Relaxed point defects in MgMoO4 (C2/m)

Each is one defect in a periodic cell, named by the atoms that it adds and removes. Nearby atoms may have rearranged, and its site needn't be the most stable one. Unless it was free, the lattice is the bulk crystal's, which may come from another functional.

One interstitial He atom (HeMg8Mo8O32), relaxed in r2SCAN with the lattice free:
49
Lattice="10.295 0 -0.0182 -13.3598 -4.637 -6.7123 -26.7197 0 -13.4246" pbc="T T T"
O -38.728 -4.629 -19.88
Mo -32.765 -4.629 -19.509
O -32.579 -4.629 -17.76
Mg -28.482 -4.629 -17.759
O -26.932 -3.288 -17.53
Mo -30.848 -2.325 -16.783
O -24.461 -3.288 -16.076
O -29.107 -4.629 -15.829
Mg -22.913 -4.629 -15.846
O -21.381 -3.221 -15.474
Mo -18.623 -4.629 -14.099
O -22.946 -4.629 -13.7
O -17.767 -3.186 -13.653
O -22.908 -1.436 -13.627
Mg -21.584 -2.965 -13.433
Mg -26.732 -1.658 -13.435
O -25.393 -3.18 -13.259
O -20.216 -4.629 -13.173
O -20.257 -1.437 -13.242
Mo -24.551 -4.629 -12.8
He -16.704 -4.629 -11.673
O -21.793 -3.213 -11.392
O -16.648 -1.416 -11.406
O -14.074 -4.629 -11.069
Mg -20.268 -4.629 -11.024
O -18.735 -3.274 -10.785
O -13.572 -1.333 -10.818
Mo -17.488 -2.296 -10.071
Mo -12.337 -2.316 -10.09
O -11.101 -1.333 -9.363
O -16.256 -3.284 -9.345
Mg -14.702 -4.629 -9.13
O -10.591 -4.629 -9.108
O -13.175 -3.212 -8.767
O -8.022 -1.4 -8.762
Mo -10.401 -4.629 -7.361
O -4.446 -4.629 -6.998
O -9.549 -3.185 -6.915
O -4.407 -1.435 -6.941
Mg -13.372 -2.963 -6.722
Mg -8.224 -1.656 -6.721
O -6.898 -3.184 -6.53
O -12.033 -1.441 -6.547
O -3.288 -3.205 -4.694
O -8.433 -1.409 -4.68
O -5.376 -1.347 -4.073
Mo 1.023 -2.305 -3.377
O -2.896 -1.337 -2.632
O 0.185 -1.409 -2.055
